Relaxed structures from a DFT study of interstitial H near the interface of Al2O3 on Al0.25Ga0.75N(0001)

They can include metastable forms and reference structures, such as a clean host or a free molecule. Learned potentials proposed many of the starting structures, and made any amorphous part.

A periodic cell (Al71Ga56H5N75O79, charge -1), relaxed in r2SCAN:
286
Lattice="11.4785 0 0 -0.4415 11.47 0 -0.3357 -0.4538 23.5157" pbc="T T T"
N 3.48 0.892 0.003
N 5.566 3.184 0.027
N 0.789 10.099 0.047
N 8.711 2.403 0.134
N 2.517 4.005 0.108
N 10.937 4.802 0.095
N 7.833 5.501 0.053
N 0.344 1.69 0.182
N 4.698 6.297 0.19
N 6.909 8.599 0.17
N 3.935 9.335 0.241
N 6.524 0.171 0.299
N 1.723 7.09 0.262
N 10.029 7.85 0.308
N 9.101 10.927 0.313
Al 5.163 1.465 0.716
Ga 2.17 2.185 0.713
Ga 10.463 3.014 0.734
Ga 7.337 3.726 0.674
Ga 2.553 10.631 0.749
Ga 4.31 4.471 0.754
Ga 1.207 5.262 0.789
Ga 9.56 6.007 0.795
Ga 6.527 6.769 0.768
Al 3.474 7.581 0.834
Ga 0.342 8.361 0.839
Al 5.653 9.844 0.847
Ga 10.943 11.347 0.793
Al 8.271 0.726 0.866
Ga 8.655 9.098 0.887
N 8.226 0.695 2.742
N 5.159 1.403 2.657
N 2.141 2.18 2.686
N 10.503 2.982 2.687
N 7.384 3.738 2.672
N 4.302 4.502 2.712
N 1.226 5.318 2.741
N 9.599 6.028 2.747
N 6.509 6.813 2.721
N 3.384 7.573 2.72
N 5.647 9.906 2.731
N 2.539 10.681 2.709
N 10.935 11.383 2.734
N 0.38 8.32 2.778
N 8.711 9.104 2.801
Al 6.49 0.197 3.332
Al 3.432 0.945 3.329
Ga 0.352 1.71 3.343
Ga 8.722 2.487 3.342
Ga 5.624 3.204 3.309
Ga 2.534 3.989 3.332
Ga 7.819 5.516 3.345
Ga 4.739 6.296 3.342
Ga 3.858 9.379 3.342
Ga 10.937 4.76 3.366
Al 1.669 7.059 3.364
Ga 10.055 7.821 3.374
Ga 6.938 8.595 3.398
Ga 0.794 10.13 3.389
Ga 9.149 10.905 3.384
N 6.513 0.197 5.228
N 3.399 0.913 5.243
N 0.304 1.738 5.295
N 8.774 2.494 5.295
N 5.631 3.228 5.262
N 2.532 3.994 5.281
N 10.917 4.725 5.321
N 7.8 5.566 5.293
N 4.784 6.333 5.295
N 1.654 7.056 5.258
N 10.023 7.861 5.322
N 6.978 8.584 5.345
N 3.831 9.408 5.29
N 0.815 10.147 5.332
N 9.16 10.859 5.331
Ga 8.274 0.7 5.93
Ga 5.172 1.443 5.907
Ga 2.09 2.207 5.937
Al 10.496 2.976 5.933
Ga 7.403 3.752 5.901
Ga 4.31 4.522 5.88
Ga 1.212 5.274 5.939
Ga 9.595 6.045 5.911
Al 6.52 6.828 5.899
Ga 3.419 7.601 5.907
Ga 0.336 8.347 5.931
Al 8.723 9.11 5.931
Ga 5.625 9.894 5.923
Al 2.541 10.652 5.922
Ga 11.373 -0.063 5.961
N 10.501 2.929 7.831
N 7.424 3.728 7.839
N 4.262 4.518 7.816
N 9.612 6.038 7.847
N 6.524 6.834 7.781
N 8.743 9.13 7.821
N 2.558 10.631 7.819
N -0.072 -0.027 7.912
N 8.28 0.738 7.877
N 5.164 1.462 7.854
N 2.056 2.248 7.909
N 1.247 5.251 7.907
N 3.425 7.649 7.854
N 0.339 8.342 7.875
N 5.582 9.909 7.867
Ga 5.625 3.256 8.434
Ga 4.75 6.323 8.401
Ga 6.956 8.645 8.44
Ga 3.398 0.945 8.514
Al 0.324 1.713 8.533
Al 8.743 2.486 8.458
Al 2.565 3.992 8.465
Ga 10.9 4.741 8.495
Ga 7.831 5.544 8.452
Ga 1.671 7.078 8.497
Ga 10.045 7.824 8.501
Al 3.851 9.405 8.469
Ga 0.795 10.124 8.537
Ga 9.173 10.926 8.542
Ga 6.521 0.227 8.564
N 8.787 2.586 10.298
N 4.756 6.304 10.317
N 5.595 3.296 10.365
N 2.645 4.006 10.371
N 7.8 5.579 10.39
N 10.054 7.787 10.443
N 6.929 8.72 10.373
N 3.842 9.432 10.362
N 6.469 0.233 10.518
N 3.363 0.917 10.482
N 0.301 1.71 10.474
N 10.892 4.737 10.46
N 1.686 7.059 10.467
N 0.844 10.075 10.5
N 9.204 10.916 10.472
Ga 7.404 3.751 10.907
Ga 1.236 5.231 10.882
Ga 6.495 6.889 10.937
Ga 5.136 1.531 11.039
Al 10.453 2.965 11.024
Al 4.374 4.583 10.962
Ga 3.485 7.616 10.973
Ga 8.739 9.148 10.997
Al 5.59 9.937 10.984
Ga 2.076 2.254 11.052
Ga 9.535 6.028 11.14
Ga 0.329 8.285 11.131
Al 2.546 10.625 11.106
Ga -0.085 -0.155 11.186
Ga 8.346 0.824 11.414
O 4.706 4.768 12.719
O 1.197 5.025 12.717
O 6.578 7.318 12.716
O 5.262 9.829 12.712
O 10.452 3.035 12.844
O 7.31 3.483 12.755
O 3.824 7.431 12.783
O 9.061 8.937 12.82
O 4.727 2.047 12.859
O 2.575 10.799 12.912
O 1.868 2.449 12.976
O 9.006 6.105 12.974
O 0.227 7.893 13.042
O -0.249 10.722 12.989
Al 8.143 7.62 13.539
H 7.575 10.987 13.53
Al 8.766 2.753 13.622
Al 5.684 3.423 13.598
Al 0.522 3.593 13.657
Al 5.279 8.225 13.685
H 7.027 10.513 13.69
Al 3.934 5.976 13.812
Al 0.822 6.393 13.777
Al 4.146 10.684 13.822
Al 10.559 9.193 13.926
Al 3.309 2.198 13.98
Al 1.127 11.174 14.18
O -0.366 5.347 14.587
O 8.681 1.289 14.688
Al 9.314 5.65 14.741
O 2.365 6.182 14.685
O 5.507 0.357 14.81
O 4.088 3.619 14.821
O 6.94 8.505 14.754
O 5.073 6.721 14.912
O 4.212 9.261 14.865
O 3.06 0.736 15.008
O 0.414 0.811 15.045
O 8.991 3.898 14.966
O 9.589 7.569 14.972
O 6.604 2.885 15.08
O 0.768 9.671 15.128
O 9.478 10.169 15.131
Al 10.151 0.43 15.274
Al 7.014 1.064 15.411
O 0.859 3.356 15.398
O 7.514 5.815 15.49
Al 7.982 9.515 15.822
Al 6.492 7.186 15.995
Al 7.498 4.094 16.121
Al 4.484 0.749 16.337
Al -0.131 4.725 16.319
Al 2.32 6.343 16.447
O 7.24 10.971 16.41
Al 0.55 1.919 16.538
Al 4.344 3.881 16.563
Al 4.012 9.011 16.556
O 10.329 1.225 16.817
O 9.727 5.656 16.795
O 2.49 8.091 16.762
Al 0.983 9.13 16.771
O 0.712 6.111 16.923
Al 9.641 7.447 16.871
O 6.126 1.314 17.025
O 7.979 8.14 16.968
O 3.813 2.283 17.111
O 5.925 4.43 17.209
O 5.295 7.923 17.211
O 3.259 5.118 17.302
O 10.805 8.757 17.282
O 3.926 10.65 17.287
O -0.228 3.389 17.537
O 8.471 3.674 17.632
Al 7.145 0.272 17.916
Al 9.596 2.362 17.934
O 1.513 1.326 17.988
O 1.559 9.814 18.366
Al 9.064 5.224 18.525
O 8.463 1.094 18.645
Al 3.251 2.234 18.785
O 9.715 7.099 18.839
Al 5.055 7.572 18.934
Al 10.262 9.191 18.949
Al 5.881 4.538 19.022
Al 1.505 -0.081 19.097
O 5.883 10.694 19.081
O 2.089 3.586 19.204
Al 2.917 5.213 19.237
O 8.669 10.006 19.192
Al 4.066 10.567 19.2
O -0.645 10.909 19.174
Al 0.26 3.35 19.32
O 4.643 5.912 19.308
O 3.732 8.724 19.258
O 1.682 6.556 19.362
Al 9.83 0.378 19.545
O 3.392 0.531 19.463
O 10.537 2.051 19.477
O 4.775 3.191 19.517
O 10.626 4.826 19.484
Al 1.932 8.361 19.513
O 7.518 5.107 19.555
Al -0.194 6.561 19.663
Al 7.094 9.593 19.704
O 6.484 8 19.795
O 0.103 8.419 19.935
O 1.567 -0.337 21.011
O 6.693 1.986 21.208
O 0.529 3.514 21.208
O 3.029 5.033 21.167
O 3.968 10.53 21.181
O 9.274 0.519 21.275
O 2.03 8.592 21.334
O 3.391 2.205 21.422
Al 5.209 2.853 21.401
O 5.78 4.674 21.418
O 10.803 6.283 21.436
Al 3.171 0.38 21.537
O 8.914 3.761 21.458
Al 7.574 5.043 21.494
O 7.218 9.671 21.478
O 8.004 6.839 21.588
O 4.806 7.558 21.587
O 10.006 9.194 21.606
Al 0.455 9.52 21.612
Al 2.221 3.552 21.742
Al 10.575 4.461 21.689
Al 6.609 7.989 21.742
Al 8.315 2.031 21.752
Al 4.454 5.81 21.836
Al 3.653 8.922 21.891
Al 9.617 7.455 21.995
Al 8.729 10.39 22.012
H 0.006 1.214 22.676
H 6.215 -0.299 22.789
H 1.352 6.658 22.757

A periodic cell (Al71Ga56H5N75O79, net moment 1 μB), relaxed in r2SCAN:
286
Lattice="11.4785 0 0 -0.4415 11.47 0 -0.3357 -0.4538 23.5157" pbc="T T T"
N 3.478 0.893 0.006
N 5.564 3.185 0.03
N 8.709 2.406 0.141
N 2.515 4.006 0.113
N 10.935 4.803 0.103
N 7.83 5.503 0.057
N 0.788 10.099 0.051
N 0.342 1.69 0.188
N 4.697 6.298 0.194
N 6.907 8.601 0.175
N 3.935 9.337 0.245
N 6.522 0.172 0.307
N 1.721 7.089 0.267
N 10.027 7.852 0.315
N 9.1 10.929 0.319
Al 5.16 1.466 0.718
Ga 2.168 2.186 0.714
Ga 10.461 3.014 0.739
Ga 7.335 3.728 0.678
Ga 4.308 4.471 0.757
Ga 1.206 5.262 0.794
Ga 9.557 6.008 0.799
Ga 6.526 6.771 0.771
Al 3.473 7.581 0.836
Ga 0.34 8.361 0.842
Ga 2.551 10.631 0.751
Ga 10.942 11.347 0.796
Al 8.269 0.727 0.872
Ga 8.653 9.1 0.89
Al 5.651 9.845 0.851
N 5.155 1.401 2.663
N 2.137 2.176 2.69
N 10.499 2.978 2.694
N 7.382 3.735 2.679
N 4.3 4.498 2.717
N 1.223 5.313 2.747
N 6.507 6.808 2.727
N 3.381 7.569 2.723
N 5.645 9.902 2.738
N 2.536 10.677 2.713
N 10.932 11.38 2.74
N 8.224 0.692 2.751
N 9.596 6.023 2.754
N 0.377 8.316 2.783
N 8.708 9.1 2.807
Al 6.487 0.193 3.333
Al 3.428 0.941 3.328
Ga 0.35 1.706 3.344
Ga 8.719 2.484 3.345
Ga 5.622 3.201 3.311
Ga 2.532 3.984 3.332
Ga 7.816 5.511 3.347
Ga 4.736 6.292 3.342
Ga 3.854 9.373 3.339
Ga 10.934 4.755 3.368
Al 1.666 7.054 3.364
Ga 10.052 7.816 3.373
Ga 6.935 8.589 3.398
Ga 0.792 10.125 3.387
Ga 9.147 10.901 3.384
N 6.508 0.188 5.234
N 3.393 0.906 5.246
N 0.299 1.73 5.303
N 8.77 2.485 5.306
N 5.63 3.221 5.27
N 2.529 3.985 5.286
N 10.913 4.715 5.329
N 7.796 5.555 5.301
N 4.781 6.323 5.299
N 1.65 7.045 5.262
N 10.019 7.85 5.325
N 6.974 8.573 5.35
N 3.826 9.398 5.292
N 0.81 10.137 5.334
N 9.156 10.849 5.338
Ga 8.271 0.69 5.921
Ga 5.164 1.437 5.898
Ga 2.085 2.2 5.935
Al 10.492 2.968 5.936
Ga 7.4 3.744 5.905
Ga 4.306 4.515 5.879
Ga 1.209 5.264 5.938
Ga 9.592 6.035 5.909
Al 6.516 6.816 5.9
Ga 3.415 7.59 5.903
Ga 0.333 8.337 5.926
Al 8.72 9.097 5.925
Ga 5.619 9.88 5.911
Al 2.536 10.642 5.916
Ga 11.373 -0.072 5.954
N 10.491 2.916 7.847
N 4.259 4.505 7.821
N 6.521 6.82 7.788
N 8.739 9.112 7.824
N 2.553 10.618 7.817
N -0.075 -0.04 7.915
N 8.274 0.72 7.884
N 5.154 1.452 7.853
N 2.049 2.236 7.914
N 7.426 3.713 7.858
N 1.241 5.236 7.914
N 9.607 6.023 7.851
N 3.42 7.633 7.855
N 0.335 8.327 7.875
N 5.574 9.89 7.863
Al 8.74 2.467 8.449
Ga 5.617 3.246 8.43
Ga 4.745 6.309 8.402
Ga 6.949 8.629 8.436
Ga 6.499 0.204 8.515
Ga 3.386 0.931 8.505
Al 0.321 1.7 8.533
Al 2.562 3.979 8.467
Ga 10.897 4.732 8.495
Ga 7.829 5.536 8.456
Ga 1.667 7.064 8.493
Ga 10.046 7.804 8.496
Al 3.841 9.387 8.459
Ga 0.793 10.106 8.527
Ga 9.178 10.899 8.506
N 8.775 2.515 10.329
N 4.753 6.289 10.322
N 5.594 3.281 10.367
N 2.643 3.99 10.378
N 7.801 5.557 10.404
N 10.05 7.768 10.441
N 6.922 8.709 10.373
N 3.834 9.419 10.353
N 6.46 0.215 10.496
N 3.36 0.898 10.478
N 0.295 1.694 10.484
N 10.873 4.715 10.467
N 1.68 7.042 10.466
N 0.833 10.057 10.493
N 9.198 10.895 10.465
Ga 7.393 3.739 10.904
Ga 1.229 5.214 10.879
Ga 6.486 6.875 10.946
Ga 5.116 1.525 11.03
Al 10.458 2.95 11.034
Al 4.372 4.572 10.973
Ga 3.478 7.602 10.968
Ga 8.734 9.111 10.996
Al 5.569 9.909 10.982
Ga 8.292 0.737 11.123
Ga 2.076 2.24 11.056
Ga 0.326 8.267 11.132
Al 2.536 10.605 11.1
Ga -0.073 -0.171 11.184
Ga 9.531 6.019 11.163
O 7.333 3.392 12.739
O 4.732 4.762 12.733
O 1.178 5.008 12.712
O 6.571 7.339 12.717
O 5.241 9.865 12.711
O 4.732 2.031 12.848
O 3.833 7.449 12.775
O 9.072 8.92 12.81
O 10.421 3.013 12.857
O 2.552 10.781 12.897
O 1.87 2.437 12.98
O 8.989 6.094 13
O 0.231 7.88 13.037
O -0.27 10.726 12.986
H 7.022 10.585 13.384
H 7.668 10.952 13.369
Al 8.134 7.627 13.546
Al 5.69 3.398 13.613
Al 8.774 2.871 13.713
Al 0.522 3.584 13.66
Al 5.275 8.265 13.692
Al 3.963 6.004 13.803
Al 0.836 6.385 13.777
Al 4.115 10.726 13.84
Al 10.562 9.176 13.938
Al 3.315 2.175 13.978
Al 1.124 11.15 14.17
O 8.694 1.278 14.528
O -0.364 5.359 14.589
O 2.389 6.166 14.668
O 6.944 8.545 14.747
O 5.547 0.378 14.796
O 4.132 3.561 14.831
Al 9.33 5.701 14.789
O 5.082 6.756 14.911
O 4.21 9.291 14.868
O 3.11 0.682 14.974
O 0.441 0.805 15.045
O 9.025 3.947 15.045
O 9.594 7.598 14.98
O 6.679 2.907 15.071
O 0.747 9.648 15.113
O 9.475 10.192 15.101
Al 10.164 0.451 15.216
Al 7.05 1.079 15.394
O 0.86 3.36 15.393
O 7.514 5.846 15.508
Al 7.996 9.541 15.819
Al 6.495 7.225 16.002
Al 7.492 4.133 16.168
Al 4.519 0.755 16.34
Al -0.124 4.742 16.324
Al 2.338 6.351 16.433
O 7.281 11.024 16.381
Al 0.541 1.933 16.536
Al 4.342 3.872 16.576
Al 4.013 9.027 16.562
O 10.283 1.301 16.735
O 2.498 8.1 16.744
O 9.735 5.693 16.806
Al 0.98 9.123 16.768
O 0.724 6.138 16.895
Al 9.637 7.476 16.9
O 6.153 1.34 17.009
O 7.977 8.174 16.968
O 3.813 2.27 17.114
O 5.923 4.427 17.216
O 5.298 7.942 17.214
O 3.259 5.116 17.291
O 10.797 8.784 17.29
O 3.946 10.666 17.288
O -0.219 3.41 17.539
O 8.476 3.705 17.658
Al 7.161 0.292 17.908
Al 9.6 2.387 17.935
O 1.499 1.325 17.972
O 1.56 9.817 18.355
Al 9.067 5.25 18.547
O 8.48 1.109 18.637
Al 3.258 2.239 18.794
O 9.713 7.121 18.852
Al 5.056 7.584 18.938
Al 5.879 4.549 19.04
Al 10.264 9.212 18.965
Al 1.509 -0.075 19.089
O 5.893 10.714 19.07
O 2.092 3.592 19.2
Al 2.914 5.222 19.239
O 8.668 10.024 19.199
Al 4.075 10.58 19.205
O -0.645 10.928 19.168
Al 0.265 3.367 19.324
O 4.638 5.922 19.3
O 3.734 8.739 19.251
O 1.68 6.567 19.356
O 3.386 0.535 19.459
O 10.548 2.062 19.465
O 4.775 3.195 19.515
O 10.631 4.846 19.485
Al 1.935 8.373 19.514
Al 9.833 0.394 19.556
O 7.515 5.129 19.563
Al -0.191 6.578 19.679
Al 7.094 9.61 19.712
O 6.485 8.016 19.797
O 0.108 8.434 19.941
O 1.568 -0.336 21.009
O 6.695 1.993 21.208
O 0.529 3.527 21.209
O 3.027 5.039 21.166
O 3.972 10.538 21.18
O 9.277 0.531 21.281
O 2.035 8.597 21.335
O 3.39 2.209 21.421
Al 5.208 2.855 21.407
O 5.777 4.679 21.412
O 10.803 6.292 21.446
Al 3.167 0.383 21.54
O 8.916 3.769 21.46
Al 7.573 5.051 21.502
O 7.215 9.683 21.485
O 8.003 6.847 21.595
O 4.806 7.563 21.586
O 10.004 9.202 21.608
Al 0.458 9.524 21.616
Al 2.221 3.557 21.746
Al 10.575 4.469 21.7
Al 6.608 7.997 21.745
Al 8.314 2.041 21.759
Al 4.452 5.816 21.841
Al 3.656 8.929 21.895
Al 9.614 7.463 22.003
Al 8.729 10.399 22.017
H 0.001 1.214 22.681
H 6.215 -0.299 22.796
H 1.35 6.657 22.762

A periodic cell (Al71Ga56H5N75O79, charge +1), relaxed in r2SCAN:
286
Lattice="11.4785 0 0 -0.4415 11.47 0 -0.3357 -0.4538 23.5157" pbc="T T T"
N 3.473 0.888 0.022
N 5.561 3.178 0.043
N 8.705 2.401 0.142
N 2.51 4 0.124
N 10.927 4.799 0.104
N 7.824 5.498 0.063
N 0.785 10.092 0.062
N 0.34 1.687 0.196
N 4.695 6.293 0.194
N 6.903 8.594 0.181
N 6.517 0.168 0.316
N 1.716 7.082 0.266
N 10.021 7.846 0.324
N 3.928 9.331 0.255
N 9.095 10.922 0.325
Al 5.156 1.46 0.724
Ga 2.165 2.18 0.719
Ga 10.454 3.013 0.733
Ga 7.334 3.722 0.672
Ga 4.305 4.47 0.75
Ga 1.196 5.258 0.789
Ga 9.551 6.003 0.8
Ga 6.521 6.765 0.771
Al 3.467 7.571 0.831
Ga 0.335 8.35 0.838
Al 5.649 9.836 0.847
Ga 2.547 10.626 0.756
Ga 10.936 11.34 0.789
Al 8.268 0.723 0.867
Ga 8.648 9.094 0.893
N 8.227 0.686 2.748
N 5.152 1.394 2.684
N 2.135 2.17 2.712
N 10.492 2.975 2.692
N 7.385 3.731 2.676
N 4.296 4.498 2.713
N 1.214 5.31 2.746
N 6.504 6.8 2.731
N 3.376 7.556 2.722
N 5.646 9.889 2.735
N 2.534 10.672 2.734
N 10.926 11.372 2.736
N 9.592 6.016 2.758
N 0.373 8.305 2.783
N 8.706 9.092 2.813
Al 6.496 0.176 3.312
Al 3.425 0.933 3.333
Ga 0.331 1.698 3.323
Ga 8.715 2.478 3.34
Ga 5.625 3.211 3.286
Ga 2.529 3.993 3.311
Ga 7.814 5.506 3.346
Ga 4.735 6.287 3.339
Ga 3.859 9.354 3.319
Ga 10.929 4.749 3.367
Al 1.661 7.047 3.362
Ga 10.049 7.807 3.37
Ga 6.935 8.578 3.395
Ga 0.777 10.111 3.369
Ga 9.144 10.892 3.379
N 6.529 0.161 5.215
N 5.64 3.242 5.249
N 3.392 0.897 5.314
N 0.271 1.72 5.289
N 8.762 2.477 5.307
N 2.527 4.004 5.271
N 10.91 4.705 5.335
N 7.797 5.55 5.305
N 4.781 6.314 5.304
N 1.647 7.041 5.267
N 10.016 7.838 5.327
N 3.836 9.368 5.274
N 0.792 10.118 5.32
N 9.16 10.837 5.339
N 6.973 8.562 5.352
Ga 5.245 1.455 5.806
Ga 2.024 2.25 5.849
Al 2.521 10.564 5.848
Ga 8.284 0.678 5.918
Al 10.476 2.963 5.94
Ga 7.409 3.746 5.907
Ga 4.305 4.513 5.877
Ga 1.198 5.268 5.942
Ga 9.589 6.028 5.912
Al 6.516 6.807 5.902
Ga 3.414 7.57 5.907
Ga 0.321 8.321 5.929
Al 8.718 9.085 5.923
Ga 5.62 9.86 5.904
Ga 11.37 -0.086 5.951
N 5.207 1.465 7.785
N 4.254 4.492 7.823
N 6.519 6.809 7.792
N 8.738 9.1 7.823
N 2.548 10.579 7.777
N -0.065 -0.049 7.916
N 8.273 0.704 7.882
Ga 3.41 0.945 7.853
N 2.035 2.242 7.877
N 10.488 2.901 7.856
N 7.428 3.702 7.865
N 1.238 5.223 7.922
N 9.605 6.013 7.857
N 3.417 7.627 7.864
N 0.334 8.32 7.883
N 5.564 9.879 7.858
Ga 5.622 3.254 8.436
Ga 4.745 6.302 8.408
Ga 6.949 8.617 8.438
Ga 6.498 0.182 8.501
Al 0.311 1.686 8.547
Al 8.735 2.448 8.463
Al 2.562 3.978 8.481
Ga 10.89 4.721 8.503
Ga 7.828 5.527 8.466
Ga 1.663 7.054 8.503
Ga 10.04 7.793 8.504
Al 3.846 9.373 8.479
Ga 0.783 10.094 8.545
Ga 9.181 10.882 8.501
H 3.127 0.803 9.773
N 8.757 2.462 10.348
N 4.752 6.273 10.327
N 5.58 3.261 10.37
N 2.631 3.973 10.393
N 7.792 5.533 10.415
N 6.916 8.701 10.373
N 3.825 9.414 10.379
N 9.199 10.883 10.447
N 6.428 0.207 10.461
N 0.289 1.687 10.499
N 10.856 4.696 10.475
N 1.675 7.032 10.475
N 10.037 7.756 10.45
N 0.833 10.04 10.511
N 3.31 0.873 10.769
Ga 7.389 3.715 10.921
Ga 1.21 5.21 10.89
Al 4.366 4.56 10.989
Ga 6.487 6.863 10.961
Ga 3.48 7.581 10.98
Ga 8.727 9.106 11.008
Al 5.574 9.904 10.999
Ga 8.263 0.681 11.068
Ga 5.138 1.526 11.082
Al 10.433 2.935 11.054
Ga 0.309 8.243 11.149
Ga -0.081 -0.186 11.203
Ga 2.012 2.288 11.162
Ga 9.519 6.006 11.179
Al 2.512 10.507 11.227
H 8.268 0.669 12.601
O 4.729 4.766 12.742
O 1.149 5.011 12.717
O 6.592 7.339 12.723
O 5.317 9.899 12.737
O 7.315 3.361 12.751
O 3.861 7.469 12.781
O 9.057 8.956 12.825
O 4.711 2.042 12.877
O 10.382 2.986 12.875
O 1.836 2.466 13.041
O 8.994 6.099 13.009
O 0.221 7.88 13.047
O -0.253 10.732 12.999
O 2.568 10.704 12.996
Al 5.676 3.404 13.644
Al 8.15 7.64 13.564
Al 0.463 3.617 13.707
Al 5.317 8.272 13.708
Al 8.737 2.848 13.759
Al 3.973 6.02 13.813
Al 0.826 6.386 13.794
Al 4.167 10.707 13.87
Al 3.292 2.198 14.029
Al 10.559 9.189 13.966
Al 1.123 11.151 14.228
O 8.668 1.274 14.62
O -0.37 5.326 14.588
O 2.392 6.174 14.662
O 5.525 0.401 14.828
Al 9.323 5.695 14.805
O 6.958 8.551 14.757
O 4.13 3.583 14.853
O 5.099 6.755 14.917
O 4.257 9.282 14.892
O 3.071 0.715 15.019
O 9.603 7.592 14.986
O 0.417 0.797 15.081
O 6.673 2.915 15.092
O 9.017 3.944 15.063
O 0.72 9.638 15.135
O 9.454 10.191 15.123
Al 10.144 0.445 15.274
Al 7.028 1.086 15.447
O 0.848 3.358 15.426
O 7.516 5.846 15.52
Al 7.982 9.544 15.855
Al 6.5 7.224 16.02
Al 7.485 4.139 16.193
Al 4.494 0.764 16.371
Al -0.128 4.743 16.35
Al 2.339 6.362 16.432
O 7.248 11.013 16.421
Al 0.533 1.931 16.569
Al 4.334 3.885 16.602
Al 4.021 9.029 16.583
O 2.501 8.108 16.744
O 10.284 1.29 16.791
O 9.735 5.688 16.816
Al 0.971 9.111 16.788
O 0.714 6.167 16.862
Al 9.639 7.472 16.914
O 6.133 1.349 17.046
O 7.975 8.161 16.982
O 3.798 2.285 17.132
O 5.916 4.439 17.236
O 5.299 7.935 17.23
O 3.246 5.128 17.305
O 10.786 8.784 17.308
O 3.935 10.668 17.305
O -0.226 3.416 17.567
O 8.469 3.709 17.677
Al 7.141 0.298 17.946
O 1.497 1.33 18.002
Al 9.588 2.391 17.967
O 1.552 9.812 18.369
Al 9.06 5.253 18.567
O 8.463 1.116 18.665
Al 3.244 2.239 18.812
O 9.708 7.111 18.865
Al 5.051 7.58 18.954
Al 10.257 9.216 18.98
Al 1.502 -0.08 19.108
Al 5.872 4.549 19.062
O 5.88 10.709 19.096
O 2.085 3.595 19.217
O 8.66 10.024 19.207
Al 4.066 10.575 19.224
O -0.651 10.927 19.186
Al 0.259 3.361 19.347
Al 2.901 5.225 19.251
O 4.627 5.919 19.323
O 3.726 8.734 19.262
O 1.663 6.566 19.356
O 3.381 0.532 19.476
O 10.537 2.062 19.491
O 4.768 3.19 19.528
O 10.622 4.842 19.513
Al 1.928 8.369 19.526
Al 9.826 0.393 19.567
O 7.508 5.131 19.578
Al -0.2 6.578 19.699
Al 7.087 9.605 19.723
O 6.483 8.009 19.806
O 0.1 8.433 19.954
O 1.562 -0.341 21.025
O 6.685 1.981 21.218
O 0.523 3.519 21.226
O 3.013 5.042 21.179
O 3.964 10.533 21.197
O 9.272 0.525 21.293
O 2.028 8.587 21.347
O 3.383 2.205 21.434
Al 5.202 2.847 21.408
O 5.771 4.671 21.419
Al 3.162 0.379 21.548
O 8.905 3.765 21.467
Al 7.567 5.047 21.509
O 10.802 6.293 21.463
O 7.208 9.678 21.496
O 7.998 6.842 21.605
O 4.801 7.561 21.595
O 9.999 9.197 21.619
Al 0.452 9.517 21.624
Al 10.566 4.466 21.697
Al 6.604 7.991 21.75
Al 8.308 2.035 21.758
Al 2.215 3.554 21.753
Al 4.447 5.813 21.837
Al 3.649 8.923 21.902
Al 9.607 7.46 22.012
Al 8.722 10.393 22.021
H 0.005 1.215 22.689
H 6.205 -0.298 22.805
H 1.344 6.651 22.761
